Relaxed point defects in Nb4GaC3 (P63/mmc)

Each is one defect in a periodic cell, named by the atoms that it adds and removes. Nearby atoms may have rearranged, and its site needn't be the most stable one. Unless it was free, the lattice is the bulk crystal's, which may come from another functional.

One C vacancy (C41Ga14Nb56), relaxed in r2SCAN:
111
Lattice="-7.8837 -2.731 0 6.307 -5.462 0 0 0 23.9325" pbc="T T T"
C -0.006 -5.473 0.004
C 3.166 -5.461 0.004
C 1.57 -2.72 0.004
Nb 1.556 -6.364 1.324
Nb 3.157 -3.663 1.324
Nb -3.153 -3.641 1.287
Nb 0.017 -3.628 1.324
Nb -1.58 -6.304 1.352
Nb -6.246 -3.673 1.352
Nb -1.635 -0.947 1.352
C 0 -7.288 2.607
C -1.578 -4.574 2.613
C 1.577 -4.552 2.622
C -4.749 -4.54 2.613
C 4.735 -4.55 2.607
C -3.134 -1.811 2.613
C -0.004 -1.818 2.607
Nb -3.165 -5.456 3.798
Nb 0.009 -5.466 3.811
Nb 3.153 -5.452 3.811
Nb -4.719 -2.725 3.798
Nb -1.577 -2.744 3.798
Nb 1.569 -2.737 3.811
Nb 0 0 3.777
Ga -1.586 -6.374 5.974
Ga 1.577 -6.381 5.981
Ga -6.304 -3.632 5.974
Ga -3.153 -3.641 5.982
Ga -0.008 -3.638 5.981
Ga 3.161 -3.637 5.981
Ga -1.57 -0.918 5.974
Nb -3.153 -5.462 8.171
Nb -0.001 -5.463 8.167
Nb 3.155 -5.462 8.167
Nb -4.73 -2.732 8.171
Nb -1.577 -2.731 8.171
Nb 1.576 -2.73 8.167
Nb 0 0 8.168
C -0.001 -7.282 9.343
C -4.731 -4.553 9.343
C -1.575 -4.552 9.343
C 1.577 -4.552 9.339
C 4.73 -4.552 9.343
C -3.154 -1.82 9.343
C 0.001 -1.82 9.343
Nb -1.577 -6.372 10.628
Nb 1.577 -6.372 10.627
Nb -6.306 -3.642 10.628
Nb -3.153 -3.641 10.628
Nb 0 -3.641 10.627
Nb 3.153 -3.642 10.627
Nb -1.577 -0.911 10.628
C -3.154 -5.462 11.966
C 0 -5.462 11.966
C 3.154 -5.462 11.966
C -4.73 -2.731 11.966
C -1.577 -2.731 11.966
C 1.577 -2.731 11.966
C 0 0 11.966
Nb 0.001 -7.282 13.305
Nb -4.73 -4.551 13.305
Nb -1.577 -4.552 13.305
Nb 1.577 -4.552 13.304
Nb 4.73 -4.551 13.305
Nb -3.153 -1.821 13.305
Nb 0 -1.821 13.305
C -1.577 -6.373 14.59
C 1.577 -6.373 14.59
C -6.307 -3.641 14.59
C -3.153 -3.641 14.593
C -0.001 -3.641 14.59
C 3.154 -3.64 14.59
C -1.576 -0.911 14.59
Nb -3.153 -5.463 15.766
Nb 0.001 -5.462 15.762
Nb 3.153 -5.461 15.762
Nb -4.732 -2.731 15.766
Nb -1.576 -2.73 15.766
Nb 1.576 -2.731 15.762
Nb 0 0 15.764
Ga -0.006 -7.275 17.958
Ga -4.737 -4.556 17.951
Ga -1.569 -4.555 17.951
Ga 1.577 -4.552 17.951
Ga 4.727 -4.561 17.958
Ga -3.154 -1.812 17.951
Ga 0.01 -1.819 17.958
Nb -3.145 -5.456 20.121
Nb 3.142 -5.468 20.134
Nb 0 -5.449 20.134
Nb -4.729 -2.741 20.121
Nb -1.586 -2.727 20.121
Nb 1.588 -2.738 20.134
Nb 0 0 20.156
C -1.573 -6.375 21.325
C 1.557 -6.382 21.319
C 3.172 -3.653 21.319
C -6.311 -3.643 21.325
C -3.153 -3.641 21.311
C 0.001 -3.619 21.319
C -1.576 -0.905 21.325
Nb 0.058 -7.246 22.581
Nb -1.594 -4.565 22.608
Nb 1.577 -4.552 22.645
Nb -4.733 -4.53 22.608
Nb 4.669 -4.52 22.581
Nb 0.003 -1.89 22.581
Nb -3.133 -1.829 22.608
C -3.146 -5.473 23.929
C -4.743 -2.732 23.929
C -1.571 -2.72 23.929
